Relaxed structures from a DFT study of gaseous PO2F; name: fluorodioxophosphorus

They can include metastable forms and fragments. An ion may have rearranged or come apart. Learned potentials proposed many of the starting structures.

The neutral form of PO2F (1 F, 2 O and 1 P atoms, singlet), relaxed in ωB97X-D3(BJ):
4
pbc="F F F"
P -0.066 -0.007 -0.089
O -0.335 -1.377 -0.466
O -0.446 1.294 -0.593
F 0.847 0.09 1.149

The cation of PO2F (1 F, 2 O and 1 P atoms, charge +1, doublet), relaxed in ωB97X-D3(BJ):
4
pbc="F F F"
P -0.012 -0.093 -0.014
O -0.43 -1.355 -0.53
O -0.441 1.271 -0.602
F 0.883 0.177 1.146

The anion of PO2F (1 F, 2 O and 1 P atoms, charge -1, doublet), relaxed in ωB97X-D3(BJ):
4
pbc="F F F"
P 0.189 -0.111 -0.263
O -0.776 -1.252 -0.202
O -0.144 1.243 -0.805
F 0.732 0.121 1.27
